Relaxed structures: I41/amd Zr9S2(101) on Pmmn Cu3Sn(100)

1 cell of Zr9S2(101) on 4 of Cu3Sn(100), with [010] along [001]; the film is strained by +1.4% and −2.8% in the plane and +0.7% along its normal. The learned potential PET-MAD placed the film on the substrate, for up to three pairs of terminations. DFT then relaxed up to 6 Å on each side of the interface, with the rest of the substrate held and the rest of the film rigid, and the same atoms of each slab alone.

The interface (72 Cu, 16 S, 24 Sn and 72 Zr atoms), relaxed in r2SCAN+rVV10:
184
Lattice="-9.5132 0 0 -4.7566 -10.9189 0 0 0 43.2" pbc="T T F"
Sn -10.278 -8.185 6.88
Sn -5.522 -8.185 6.88
Sn -10.278 -2.726 6.88
Sn -5.522 -2.726 6.88
Cu -10.449 -10.916 7.218
Cu -5.692 -10.916 7.218
Cu -12.642 -9.506 7.216
Cu -7.885 -9.506 7.216
Cu -7.886 -6.869 7.217
Cu -3.13 -6.869 7.217
Cu -10.449 -5.456 7.218
Cu -5.692 -5.456 7.218
Cu -7.885 -4.046 7.216
Cu -3.128 -4.046 7.216
Cu -7.886 -1.41 7.217
Cu -3.13 -1.41 7.217
Sn -13.49 -10.916 9.281
Sn -8.734 -10.916 9.281
Cu -11.117 -9.496 9.271
Cu -6.36 -9.496 9.271
Cu -8.645 -8.187 9.287
Cu -3.889 -8.187 9.287
Cu -11.115 -6.88 9.27
Cu -6.358 -6.88 9.27
Sn -8.734 -5.457 9.281
Sn -3.977 -5.457 9.281
Cu -11.117 -4.037 9.271
Cu -6.36 -4.037 9.271
Cu -8.645 -2.727 9.287
Cu -3.889 -2.727 9.287
Cu -6.358 -1.421 9.27
Cu -1.602 -1.421 9.27
Cu -12.63 -9.532 11.403
Cu -7.873 -9.532 11.403
Sn -10.263 -8.189 11.443
Sn -5.506 -8.189 11.443
Cu -7.874 -6.846 11.402
Cu -3.118 -6.846 11.402
Cu -10.472 -5.46 11.387
Cu -5.715 -5.46 11.387
Cu -7.873 -4.073 11.403
Cu -3.116 -4.073 11.403
Sn -10.263 -2.73 11.443
Sn -5.506 -2.73 11.443
Cu -7.874 -1.386 11.402
Cu -3.118 -1.386 11.402
Cu -5.715 0 11.387
Cu -0.958 0 11.387
Sn -8.736 -10.913 13.522
Cu -11.193 -9.614 13.495
Cu -6.359 -9.567 13.535
Cu -3.801 -8.183 13.532
Cu -8.513 -8.142 13.498
Cu -11.187 -6.748 13.546
Cu -6.455 -4.19 13.533
Cu -3.744 -2.744 13.528
Cu -6.435 -1.381 13.514
Cu -6.388 -6.776 13.576
Sn -4.018 -5.452 13.559
Sn -8.828 -5.45 13.593
Cu -11.14 -4.109 13.59
Cu -8.582 -2.744 13.636
Cu -1.618 -1.379 13.591
Sn -8.783 -0.029 13.559
Sn -5.502 -2.874 15.547
Cu -5.732 -0.06 15.509
Cu -12.721 -9.534 15.634
Cu -7.8 -9.316 15.572
Sn -10.277 -8.219 15.567
Cu -5.817 -10.914 15.684
Sn -5.486 -8.133 15.727
Cu -3.139 -6.83 15.735
Cu -7.833 -6.699 15.712
Cu -3.235 -1.437 15.677
Cu -3.03 -4.247 15.763
Cu -7.871 -4.148 15.809
Sn -10.243 -2.751 15.819
Cu -7.822 -1.424 15.845
Cu -5.554 -5.483 15.912
Cu -10.269 -5.584 16.435
Sn -8.856 -10.438 17.574
Cu -11.529 -10.144 17.642
Cu -5.965 -1.543 17.648
Cu -8.786 -7.713 17.787
Cu -11.371 -7.582 17.796
Cu -3.938 -2.931 17.763
Cu -2.085 -1.161 17.843
Sn -9.161 -0.313 17.9
Cu -6.539 -9.187 17.951
Cu -4.011 -8.636 17.978
Cu -1.673 -3.669 18.042
Sn -3.649 -5.549 18.128
Cu -8.484 -3.071 18.134
Sn -7.342 -5.447 18.15
Cu -5.545 -7.188 19.13
Zr -10.171 -5.772 19.4
Cu -5.634 -3.497 19.522
Zr -10.254 -9.032 19.829
Zr -7.167 -1.164 19.927
Zr -4.043 -1.247 19.889
Zr -10.231 -2.182 20.136
Zr -7.779 -7.396 20.517
Zr -3.202 -7.347 20.535
Zr -5.47 -9.823 20.587
Zr -2.996 -4.136 20.847
Zr -8.01 -4.134 20.97
S -8.041 -9.93 21.105
S -12.437 -9.863 21.169
Zr -5.531 -6.435 22.071
Zr -10.232 -6.776 22.312
Zr -5.517 -2.524 22.275
Zr -2.418 -1.148 22.342
Zr -8.609 -1.102 22.409
Zr -10.247 -10.444 22.482
Zr -10.274 -3.798 23.19
Zr -13.071 -8.973 23.5
Zr -7.488 -8.982 23.468
S -3.345 -3.242 23.531
S -7.693 -3.212 23.567
Zr -7.873 -5.793 23.792
Zr -3.162 -5.811 23.759
Zr -0.782 -0.154 24.652
Zr -5.516 -4.093 24.907
Zr -6.918 -0.863 24.959
Zr -4.084 -0.87 24.951
Zr -5.518 -7.409 25.124
Zr -10.276 -8.939 25.384
S -12.447 -7.485 25.744
S -8.104 -7.487 25.74
Zr -10.271 -5.839 25.817
Zr -8.652 -3.114 26.038
Zr -2.382 -3.114 26.041
Zr -13.296 -9.769 26.643
Zr -7.255 -9.766 26.647
Zr -7.149 -5.487 27.25
Zr -3.894 -5.488 27.253
Zr -5.52 -2.764 27.474
S -7.69 -1.121 27.552
S -3.348 -1.123 27.554
Zr -10.273 -10.586 27.908
Zr -0.762 -1.194 28.18
Zr -11.687 -7.758 28.386
Zr -8.861 -7.759 28.388
Zr -10.274 -4.524 28.385
Zr -5.516 -8.531 28.79
Zr -7.89 -2.881 29.455
Zr -3.148 -2.884 29.451
S -8.107 -5.444 29.741
S -2.929 -5.444 29.742
Zr -12.854 -10.526 29.797
Zr -7.7 -10.532 29.799
Zr -5.518 -4.953 30.084
Zr -10.275 -9.015 30.966
Zr -7.263 -7.512 31.044
Zr -3.775 -7.514 31.041
Zr -5.515 -1.915 30.961
Zr -10.274 -5.999 31.117
Zr -10.278 -2.208 31.112
Zr -5.517 -10.116 32.103
S -12.452 -9.598 32.336
S -8.096 -9.597 32.339
Zr -7.659 -4.526 32.273
Zr -3.377 -4.521 32.271
Zr -7.924 -1.261 32.655
Zr -3.114 -1.258 32.662
Zr -5.52 -6.43 33.339
Zr -10.272 -10.516 33.666
Zr -11.731 -7.287 33.663
Zr -8.823 -7.283 33.664
Zr -5.52 -2.985 33.941
Zr -10.277 -4.501 34.047
S -8.111 -3.068 34.497
S -2.931 -3.069 34.499
Zr -0.759 -1.336 34.648
Zr -13.268 -9.678 34.829
Zr -7.283 -9.672 34.831
Zr -7.282 -5.312 35.435
Zr -3.75 -5.32 35.432
Zr -7.052 -1.104 35.853
Zr -3.989 -1.105 35.852
Zr -10.268 -9.156 36.216
S -12.415 -7.624 36.289
S -8.134 -7.619 36.289
Zr -10.277 -6.215 36.37

The strained slab of I41/amd Zr9S2(101) alone (16 S and 72 Zr atoms), relaxed in r2SCAN+rVV10:
88
Lattice="-9.5132 0 0 -4.7566 -10.9189 0 0 0 30.24" pbc="T T F"
Zr -10.27 -5.577 6.823
Zr -6.92 -1.207 6.85
Zr -4.118 -1.209 6.85
Zr -10.274 -8.8 7.133
Zr -10.274 -2.519 7.274
Zr -7.779 -7.198 7.637
Zr -3.259 -7.199 7.64
S -12.506 -9.877 7.931
S -8.046 -9.88 7.942
Zr -7.86 -4.142 8.09
Zr -3.178 -4.144 8.094
Zr -5.521 -9.503 8.391
Zr -5.523 -6.418 9.23
Zr -8.528 -1.129 9.216
Zr -2.506 -1.128 9.225
Zr -5.517 -2.49 9.274
Zr -10.275 -10.555 9.436
Zr -10.277 -6.899 9.49
Zr -10.276 -3.77 10.185
Zr -12.861 -9.006 10.457
Zr -7.687 -9.007 10.459
S -7.709 -3.176 10.613
S -3.333 -3.174 10.619
Zr -7.896 -5.769 10.889
Zr -3.14 -5.769 10.888
Zr -0.759 -0.07 11.509
Zr -5.52 -4.115 11.918
Zr -6.959 -0.888 11.958
Zr -4.082 -0.886 11.961
Zr -5.517 -7.462 12.152
Zr -10.274 -8.991 12.413
S -12.445 -7.538 12.772
S -8.102 -7.539 12.768
Zr -10.269 -5.892 12.846
Zr -8.651 -3.167 13.066
Zr -2.381 -3.167 13.07
Zr -13.294 -9.821 13.671
Zr -7.254 -9.819 13.675
Zr -7.147 -5.54 14.278
Zr -3.892 -5.54 14.282
Zr -5.519 -2.817 14.503
S -7.688 -1.174 14.581
S -3.347 -1.176 14.582
Zr -10.272 -10.639 14.937
Zr -0.76 -1.246 15.209
Zr -11.685 -7.811 15.414
Zr -8.86 -7.812 15.416
Zr -10.272 -4.577 15.413
Zr -5.515 -8.584 15.819
Zr -7.888 -2.933 16.483
Zr -3.147 -2.937 16.479
Zr -12.853 -10.579 16.825
Zr -7.699 -10.584 16.828
S -8.105 -5.497 16.769
S -2.927 -5.497 16.77
Zr -5.516 -5.006 17.113
Zr -10.274 -9.067 17.994
Zr -5.514 -1.968 17.99
Zr -7.262 -7.564 18.073
Zr -3.774 -7.567 18.07
Zr -10.272 -6.052 18.146
Zr -10.277 -2.261 18.14
Zr -5.516 -10.168 19.131
Zr -7.658 -4.578 19.301
Zr -3.375 -4.574 19.299
S -12.451 -9.651 19.365
S -8.094 -9.649 19.367
Zr -7.923 -1.314 19.683
Zr -3.113 -1.31 19.691
Zr -5.518 -6.483 20.368
Zr -10.271 -10.569 20.694
Zr -11.729 -7.339 20.691
Zr -8.821 -7.336 20.692
Zr -5.519 -3.037 20.969
Zr -10.276 -4.554 21.076
S -8.109 -3.12 21.525
S -2.929 -3.122 21.528
Zr -0.757 -1.389 21.677
Zr -13.267 -9.73 21.858
Zr -7.282 -9.725 21.859
Zr -7.281 -5.365 22.463
Zr -3.749 -5.373 22.461
Zr -7.05 -1.157 22.882
Zr -3.987 -1.158 22.88
Zr -10.267 -9.209 23.245
S -12.414 -7.677 23.318
S -8.132 -7.671 23.317
Zr -10.275 -6.267 23.399

The interface (72 Cu, 16 S, 24 Sn and 72 Zr atoms), relaxed in r2SCAN+rVV10:
184
Lattice="-9.5132 0 0 -4.7566 -10.9189 0 0 0 43.2" pbc="T T F"
Sn -10.278 -8.185 6.893
Sn -5.522 -8.185 6.893
Sn -10.278 -2.726 6.893
Sn -5.522 -2.726 6.893
Cu -10.449 -10.916 7.231
Cu -5.692 -10.916 7.231
Cu -12.642 -9.506 7.229
Cu -7.885 -9.506 7.229
Cu -7.886 -6.869 7.23
Cu -3.13 -6.869 7.23
Cu -10.449 -5.456 7.231
Cu -5.692 -5.456 7.231
Cu -7.885 -4.046 7.229
Cu -3.128 -4.046 7.229
Cu -7.886 -1.41 7.23
Cu -3.13 -1.41 7.23
Sn -13.49 -10.916 9.294
Sn -8.734 -10.916 9.294
Cu -11.117 -9.496 9.284
Cu -6.36 -9.496 9.284
Cu -8.645 -8.187 9.3
Cu -3.889 -8.187 9.3
Cu -11.115 -6.88 9.283
Cu -6.358 -6.88 9.283
Sn -8.734 -5.457 9.294
Sn -3.977 -5.457 9.294
Cu -11.117 -4.037 9.284
Cu -6.36 -4.037 9.284
Cu -8.645 -2.727 9.3
Cu -3.889 -2.727 9.3
Cu -6.358 -1.421 9.283
Cu -1.602 -1.421 9.283
Cu -12.63 -9.532 11.416
Cu -7.873 -9.532 11.416
Cu -7.874 -6.846 11.415
Cu -3.118 -6.846 11.415
Cu -10.472 -5.46 11.4
Cu -5.715 -5.46 11.4
Cu -7.873 -4.073 11.416
Cu -3.116 -4.073 11.416
Cu -7.874 -1.386 11.415
Cu -3.118 -1.386 11.415
Cu -5.715 0 11.4
Cu -0.958 0 11.4
Sn -10.263 -8.189 11.456
Sn -5.506 -8.189 11.456
Sn -10.263 -2.73 11.456
Sn -5.506 -2.73 11.456
Sn -13.517 -10.886 13.498
Sn -8.789 -10.916 13.507
Sn -8.703 -5.462 13.502
Cu -11.171 -4.192 13.536
Cu -6.392 -4.122 13.533
Cu -6.442 -1.297 13.547
Cu -1.649 -1.337 13.533
Cu -11.141 -9.5 13.605
Cu -6.425 -9.548 13.557
Cu -8.617 -8.184 13.648
Cu -3.815 -8.163 13.605
Cu -11.153 -6.864 13.624
Cu -6.396 -6.823 13.597
Sn -4.008 -5.504 13.584
Cu -8.551 -2.734 13.563
Cu -3.811 -2.747 13.567
Cu -10.497 -10.891 15.637
Cu -10.184 -5.557 15.562
Sn -10.384 -2.802 15.647
Cu -0.904 -0.065 15.607
Cu -7.869 -9.644 15.682
Cu -12.616 -9.463 15.699
Sn -5.526 -8.252 15.714
Cu -5.718 -5.375 15.703
Cu -7.925 -4.021 15.726
Cu -3.258 -4.042 15.681
Sn -5.594 -2.663 15.652
Cu -7.998 -1.313 15.673
Cu -3.123 -1.347 15.656
Cu -7.903 -6.823 15.805
Sn -10.268 -8.191 15.921
Cu -2.965 -6.638 16.015
Cu -11.286 -4.762 17.47
Cu -6.306 -6.874 17.677
Sn -13.64 -10.772 17.76
Cu -6.883 -10.634 17.783
Cu -8.918 -2.494 17.79
Sn -4.44 -0.7 17.806
Cu -11.116 -9.672 17.933
Cu -8.456 -8.615 17.874
Cu -3.879 -8.109 17.887
Cu -6.515 -3.591 17.936
Cu -2.342 -2.345 17.929
Sn -4.201 -5.18 18.039
Sn -8.672 -5.167 18.055
Zr -10.905 -7.133 18.952
Cu -6.691 -1.106 18.982
Cu -10.687 -3.802 19.524
Cu -0.873 -1.063 19.506
Zr -6.146 -8.829 19.651
Zr -6.354 -5.779 20.045
S -8.559 -7.581 20.118
Zr -4.675 -2.865 20.088
Zr -9.358 -10.005 20.313
Zr -7.99 -2.99 20.287
Zr -12.726 -10.03 20.425
S -3.439 -7.56 20.409
Zr -3.092 -5.234 21.294
Zr -9.406 -5.387 21.378
S -3.734 -1.028 21.698
Zr -1.563 -2.622 21.756
S -8.884 -1.052 21.802
Zr -6.295 -10.529 22.155
Zr -6.306 -1.098 22.239
Zr -11.109 -8.293 22.442
Zr -7.731 -7.744 22.521
Zr -4.845 -7.688 22.502
Zr -6.277 -4.477 22.457
Zr -8.63 -2.823 23.595
Zr -3.954 -2.789 23.556
Zr -9.017 -10.384 23.818
S -8.457 -5.404 23.829
S -4.108 -5.377 23.796
Zr -13.107 -10.39 23.853
Zr -11.048 -4.87 24.142
Zr -6.295 -8.991 25.038
Zr -1.536 -1.891 25.034
Zr -9.309 -7.49 25.113
Zr -3.283 -7.488 25.116
Zr -6.294 -5.976 25.189
Zr -6.299 -2.184 25.184
Zr -11.051 -10.056 26.061
Zr -8.876 -4.455 26.347
Zr -3.71 -4.461 26.348
S -13.639 -9.555 26.409
S -8.463 -9.556 26.407
Zr -8.668 -1.196 26.699
Zr -3.923 -1.2 26.689
Zr -11.058 -6.472 27.353
Zr -6.296 -10.47 27.765
Zr -7.706 -7.237 27.759
Zr -4.885 -7.238 27.76
Zr -1.538 -2.879 27.978
Zr -6.296 -4.409 28.238
S -8.467 -2.955 28.598
S -4.124 -2.957 28.593
Zr -6.291 -1.309 28.671
Zr -12.672 -9.503 28.895
Zr -9.429 -9.503 28.892
Zr -9.316 -5.239 29.497
Zr -3.275 -5.236 29.501
Zr -9.427 -0.958 30.107
Zr -3.169 -0.957 30.104
Zr -6.297 -9.153 30.328
S -8.467 -7.51 30.406
S -4.125 -7.512 30.407
Zr -6.294 -6.056 30.762
Zr -11.052 -7.583 31.034
Zr -7.729 -3.265 31.228
Zr -4.862 -3.266 31.231
Zr -11.049 -10.892 31.255
Zr -11.053 -4.06 31.708
Zr -13.527 -9.242 32.366
Zr -8.577 -9.238 32.369
S -8.436 -0.931 32.539
S -4.152 -0.931 32.538
Zr -8.929 -6.03 32.649
Zr -3.665 -6.03 32.648
Zr -1.538 -0.525 32.896
Zr -6.296 -4.599 33.75
Zr -6.292 -1.683 33.901
Zr -11.052 -8.579 33.99
Zr -9.317 -2.98 33.96
Zr -3.279 -2.978 33.968
Zr -6.293 -8.916 34.511
Zr -11.051 -5.526 34.863
Zr -8.577 -0.015 35.013
Zr -4.016 -0.012 35.015
S -8.46 -5.179 35.135
S -4.135 -5.179 35.134
Zr -8.775 -7.719 35.418
Zr -3.813 -7.713 35.425
Zr -1.537 -1.134 35.877
Zr -7.681 -3.006 36.316
Zr -4.917 -3.011 36.32
Zr -6.296 -5.932 36.365

The strained slab of I41/amd Zr9S2(101) alone (16 S and 72 Zr atoms), relaxed in r2SCAN+rVV10:
88
Lattice="-9.5132 0 0 -4.7566 -10.9189 0 0 0 30.24" pbc="T T F"
S -8.411 -7.414 6.81
S -4.127 -7.415 6.805
Zr -6.271 -8.825 6.863
Zr -6.268 -5.767 7.014
Zr -11.025 -7.375 7.113
Zr -7.799 -2.958 7.31
Zr -4.732 -2.961 7.309
Zr -12.769 -9.819 7.68
Zr -9.269 -9.831 7.674
Zr -9.244 -5.241 8.321
Zr -3.291 -5.246 8.323
Zr -1.512 -2.733 8.408
S -8.838 -1.036 8.739
S -3.696 -1.043 8.744
Zr -6.268 -10.525 9.195
Zr -6.268 -1.138 9.391
Zr -7.795 -7.705 9.451
Zr -4.747 -7.71 9.45
Zr -6.268 -4.413 9.558
Zr -11.024 -8.443 9.836
Zr -8.716 -2.818 10.55
Zr -3.82 -2.818 10.557
Zr -8.917 -10.451 10.935
Zr -13.134 -10.45 10.936
S -8.442 -5.413 10.858
S -4.092 -5.412 10.859
Zr -11.023 -4.935 11.094
Zr -6.27 -8.998 12.093
Zr -1.511 -1.898 12.088
Zr -12.772 -7.495 12.171
Zr -9.284 -7.497 12.168
Zr -6.269 -5.982 12.244
Zr -6.274 -2.191 12.239
Zr -11.026 -10.062 13.115
Zr -8.851 -4.462 13.402
Zr -3.685 -4.468 13.403
S -13.614 -9.562 13.464
S -8.438 -9.563 13.462
Zr -3.898 -1.207 13.744
Zr -8.643 -1.203 13.753
Zr -11.033 -6.479 14.408
Zr -6.271 -10.477 14.82
Zr -7.681 -7.243 14.814
Zr -4.859 -7.244 14.814
Zr -1.513 -2.886 15.032
Zr -6.271 -4.415 15.293
S -4.099 -2.963 15.648
S -8.442 -2.962 15.653
Zr -6.266 -1.316 15.726
Zr -12.648 -9.51 15.95
Zr -9.404 -9.509 15.947
Zr -9.291 -5.245 16.551
Zr -3.25 -5.242 16.555
Zr -9.402 -0.964 17.162
Zr -3.144 -0.964 17.158
Zr -6.272 -9.16 17.383
S -8.442 -7.517 17.461
S -4.1 -7.519 17.462
Zr -6.269 -6.063 17.817
Zr -11.027 -7.589 18.089
Zr -11.024 -10.899 18.31
Zr -7.704 -3.271 18.283
Zr -4.837 -3.273 18.286
Zr -11.028 -4.067 18.762
Zr -13.502 -9.249 19.42
Zr -8.552 -9.245 19.423
S -8.411 -0.938 19.593
S -4.127 -0.938 19.592
Zr -8.904 -6.037 19.703
Zr -3.64 -6.037 19.703
Zr -1.513 -0.531 19.95
Zr -6.271 -4.606 20.805
Zr -11.027 -8.585 21.045
Zr -9.292 -2.987 21.014
Zr -3.254 -2.985 21.023
Zr -6.267 -1.69 20.955
Zr -6.268 -8.922 21.566
Zr -11.026 -5.533 21.918
Zr -8.552 -0.021 22.067
Zr -3.991 -0.019 22.069
S -8.434 -5.186 22.189
S -4.11 -5.185 22.189
Zr -8.75 -7.725 22.472
Zr -3.788 -7.719 22.48
Zr -1.512 -1.141 22.932
Zr -6.271 -5.939 23.42
Zr -7.656 -3.013 23.371
Zr -4.892 -3.017 23.375

The interface (72 Cu, 16 S, 24 Sn and 72 Zr atoms), relaxed in r2SCAN+rVV10:
184
Lattice="-9.5132 0 0 -4.7566 -10.9189 0 0 0 43.2" pbc="T T F"
Sn -10.278 -8.185 6.885
Sn -5.522 -8.185 6.885
Sn -10.278 -2.726 6.885
Sn -5.522 -2.726 6.885
Cu -10.449 -10.916 7.222
Cu -5.692 -10.916 7.222
Cu -12.642 -9.506 7.22
Cu -7.885 -9.506 7.22
Cu -7.886 -6.869 7.221
Cu -3.13 -6.869 7.221
Cu -10.449 -5.456 7.222
Cu -5.692 -5.456 7.222
Cu -7.885 -4.046 7.22
Cu -3.128 -4.046 7.22
Cu -7.886 -1.41 7.221
Cu -3.13 -1.41 7.221
Sn -13.49 -10.916 9.285
Sn -8.734 -10.916 9.285
Cu -11.117 -9.496 9.275
Cu -6.36 -9.496 9.275
Cu -8.645 -8.187 9.291
Cu -3.889 -8.187 9.291
Cu -11.115 -6.88 9.274
Cu -6.358 -6.88 9.274
Sn -8.734 -5.457 9.285
Sn -3.977 -5.457 9.285
Cu -11.117 -4.037 9.275
Cu -6.36 -4.037 9.275
Cu -8.645 -2.727 9.291
Cu -3.889 -2.727 9.291
Cu -6.358 -1.421 9.274
Cu -1.602 -1.421 9.274
Cu -12.63 -9.532 11.407
Cu -7.873 -9.532 11.407
Sn -10.263 -8.189 11.447
Sn -5.506 -8.189 11.447
Cu -7.874 -6.846 11.406
Cu -3.118 -6.846 11.406
Cu -10.472 -5.46 11.391
Cu -5.715 -5.46 11.391
Cu -7.873 -4.073 11.407
Cu -3.116 -4.073 11.407
Sn -10.263 -2.73 11.447
Sn -5.506 -2.73 11.447
Cu -7.874 -1.386 11.406
Cu -3.118 -1.386 11.406
Cu -5.715 0 11.391
Cu -0.958 0 11.391
Cu -6.417 -9.662 13.519
Cu -11.122 -9.575 13.47
Cu -3.779 -8.232 13.483
Cu -6.432 -6.655 13.507
Cu -8.617 -2.768 13.53
Sn -8.789 -0.021 13.469
Sn -8.785 -10.898 13.579
Cu -8.463 -8.177 13.575
Cu -11.104 -6.79 13.573
Sn -3.978 -5.463 13.629
Sn -8.812 -5.428 13.618
Cu -11.155 -4.051 13.635
Cu -6.414 -4.039 13.604
Cu -3.841 -2.723 13.557
Cu -1.641 -1.385 13.59
Cu -6.356 -1.346 13.579
Sn -5.701 -8.096 15.534
Cu -12.458 -7.335 15.548
Cu -7.923 -1.456 15.516
Cu -12.334 -9.972 15.566
Cu -5.444 -10.772 15.713
Sn -10.118 -8.397 15.682
Cu -5.938 -5.402 15.723
Cu -3.053 -3.805 15.712
Cu -3.139 -1.332 15.665
Cu -8.06 -6.69 15.845
Sn -5.589 -2.77 15.835
Cu -7.838 -9.766 15.888
Cu -8.003 -4.051 15.876
Sn -10.217 -2.631 15.886
Cu -10.593 -5.464 15.964
Cu -5.425 -0.178 16.091
Cu -3.944 -8.768 17.274
Sn -3.832 -5.69 17.251
Cu -1.742 -0.932 17.648
Cu -7.161 -1.244 17.749
Cu -11.185 -7.266 17.821
Cu -6.461 -6.816 17.811
Cu -11.291 -9.764 17.948
Cu -6.334 -9.37 17.879
Cu -3.915 -2.467 17.866
Cu -8.704 -8.037 17.956
Cu -1.723 -3.69 18.114
Sn -8.925 -5.348 18.214
Cu -6.571 -3.711 18.162
Sn -8.766 -10.584 18.59
Sn -13.796 -10.719 19.02
Cu -8.842 -2.762 19.138
Zr -4.09 -7.679 19.629
Zr -4.082 -4.531 19.827
S -11.568 -6.239 19.985
S -6.109 -6.192 19.993
Zr -5.74 -1.737 20.013
Zr -2.352 -1.781 20.105
Zr -10.462 -8.541 20.392
Zr -7.164 -8.524 20.419
Zr -10.44 -4.217 21.102
Zr -7.218 -4.17 21.102
Zr -8.833 -1.494 21.536
S -11.372 -10.7 21.556
S -6.298 -10.698 21.617
Zr -13.588 -9.369 22.026
Zr -8.835 -10.803 22.117
Zr -4.079 -3.269 22.327
Zr -12.152 -6.537 22.447
Zr -5.519 -6.524 22.457
Zr -8.829 -7.25 22.68
Zr -6.431 -1.615 23.378
Zr -1.724 -1.621 23.417
S -6.26 -4.193 23.663
S -1.889 -4.202 23.66
Zr -10.914 -9.245 23.76
Zr -6.75 -9.24 23.777
Zr -8.829 -3.667 23.988
Zr -4.076 -7.813 24.925
Zr -8.826 -0.679 24.897
Zr -10.58 -6.281 25.005
Zr -7.092 -6.283 25.002
Zr -4.077 -4.769 25.078
Zr -4.082 -0.977 25.073
Zr -8.834 -8.849 25.949
Zr -1.494 -3.254 26.237
Zr -6.659 -3.248 26.236
S -11.423 -8.348 26.297
S -6.246 -8.349 26.296
Zr -11.207 -10.908 26.587
Zr -6.463 -10.912 26.578
Zr -8.842 -5.265 27.241
Zr -5.49 -6.029 27.648
Zr -2.668 -6.03 27.648
Zr -4.079 -9.263 27.653
Zr -8.835 -1.672 27.866
Zr -4.08 -3.201 28.126
S -6.25 -1.748 28.486
S -1.907 -1.749 28.482
Zr -4.074 -0.102 28.56
Zr -10.456 -8.296 28.784
Zr -7.213 -8.296 28.78
Zr -10.572 -4.029 29.389
Zr -7.099 -4.031 29.385
Zr -11.967 -10.669 29.996
Zr -5.709 -10.669 29.992
Zr -4.08 -7.946 30.216
S -11.422 -6.305 30.296
S -6.25 -6.303 30.295
Zr -4.077 -4.849 30.65
Zr -8.835 -6.375 30.923
Zr -8.834 -9.706 31.127
Zr -5.49 -2.021 31.128
Zr -2.665 -2.022 31.13
Zr -8.835 -2.806 31.566
Zr -11.205 -8.042 32.203
Zr -6.465 -8.039 32.204
S -11.004 -10.628 32.461
S -6.666 -10.626 32.459
Zr -10.928 -4.799 32.547
Zr -6.747 -4.797 32.546
Zr -13.591 -10.096 32.927
Zr -4.077 -6.908 33.466
Zr -4.079 -3.442 33.661
Zr -7.08 -1.781 33.823
Zr -1.082 -1.779 33.829
Zr -4.076 -0.467 33.793
Zr -8.834 -7.283 33.905
Zr -8.835 -4.255 34.816
Zr -11.121 -9.686 34.97
Zr -6.549 -9.684 34.972
S -6.248 -3.921 35.081
S -1.912 -3.921 35.081
Zr -11.277 -6.473 35.232
Zr -6.394 -6.475 35.227
Zr -8.834 -0.393 35.835
Zr -4.078 -8.428 35.998
Zr -5.45 -1.761 36.238
Zr -2.707 -1.765 36.241
Zr -4.079 -4.635 36.354

The strained slab of I41/amd Zr9S2(101) alone (16 S and 72 Zr atoms), relaxed in r2SCAN+rVV10:
88
Lattice="-9.5132 0 0 -4.7566 -10.9189 0 0 0 30.24" pbc="T T F"
Zr -4.075 -7.62 6.812
S -11.521 -6.158 6.805
S -6.141 -6.156 6.802
Zr -4.072 -4.564 6.976
Zr -5.64 -1.781 7.262
Zr -2.519 -1.784 7.265
Zr -10.619 -8.471 7.689
Zr -7.042 -8.467 7.689
Zr -10.577 -4.148 8.298
Zr -7.086 -4.15 8.297
Zr -8.836 -1.601 8.396
S -11.391 -10.72 8.642
S -6.273 -10.721 8.64
Zr -4.075 -9.315 9.14
Zr -8.833 -10.808 9.293
Zr -12.143 -6.495 9.466
Zr -5.524 -6.489 9.467
Zr -4.077 -3.196 9.507
Zr -8.831 -7.27 9.771
Zr -6.526 -1.59 10.475
Zr -1.625 -1.585 10.48
S -6.253 -4.175 10.811
S -1.901 -4.173 10.812
Zr -10.948 -9.236 10.878
Zr -6.719 -9.236 10.874
Zr -8.833 -3.682 11.083
Zr -4.08 -7.77 12.033
Zr -8.829 -0.621 12.029
Zr -10.582 -6.266 12.115
Zr -7.094 -6.268 12.112
Zr -4.079 -4.754 12.188
Zr -4.084 -0.963 12.183
Zr -8.836 -8.834 13.059
Zr -6.661 -3.233 13.346
Zr -1.496 -3.24 13.347
S -11.425 -8.334 13.407
S -6.248 -8.335 13.406
Zr -11.209 -10.894 13.697
Zr -6.465 -10.898 13.688
Zr -8.844 -5.25 14.352
Zr -4.081 -9.248 14.763
Zr -5.492 -6.015 14.758
Zr -2.67 -6.016 14.758
Zr -8.837 -1.657 14.976
Zr -4.082 -3.187 15.236
S -6.252 -1.733 15.596
S -1.909 -1.735 15.592
Zr -4.076 -0.087 15.67
Zr -10.458 -8.281 15.893
Zr -7.215 -8.281 15.89
Zr -10.574 -4.014 16.499
Zr -7.101 -4.017 16.495
Zr -11.969 -10.655 17.106
Zr -5.711 -10.654 17.102
Zr -4.082 -7.931 17.326
S -11.424 -6.29 17.406
S -6.252 -6.288 17.405
Zr -4.079 -4.834 17.76
Zr -8.837 -6.361 18.033
Zr -8.836 -9.691 18.237
Zr -5.492 -2.006 18.238
Zr -2.667 -2.007 18.24
Zr -8.837 -2.791 18.676
Zr -11.207 -8.028 19.313
Zr -6.467 -8.024 19.314
S -11.005 -10.613 19.571
S -6.668 -10.611 19.569
Zr -10.93 -4.784 19.657
Zr -6.749 -4.782 19.656
Zr -13.593 -10.081 20.037
Zr -4.079 -6.893 20.576
Zr -4.081 -3.427 20.771
Zr -7.082 -1.766 20.933
Zr -1.084 -1.764 20.939
Zr -4.078 -0.452 20.903
Zr -8.836 -7.269 21.015
Zr -8.837 -4.241 21.926
Zr -11.123 -9.671 22.08
Zr -6.551 -9.669 22.082
S -6.25 -3.906 22.191
S -1.914 -3.907 22.191
Zr -11.279 -6.458 22.342
Zr -6.396 -6.46 22.337
Zr -8.836 -0.378 22.945
Zr -4.08 -8.413 23.108
Zr -5.452 -1.747 23.348
Zr -2.709 -1.751 23.351
Zr -4.081 -4.62 23.464
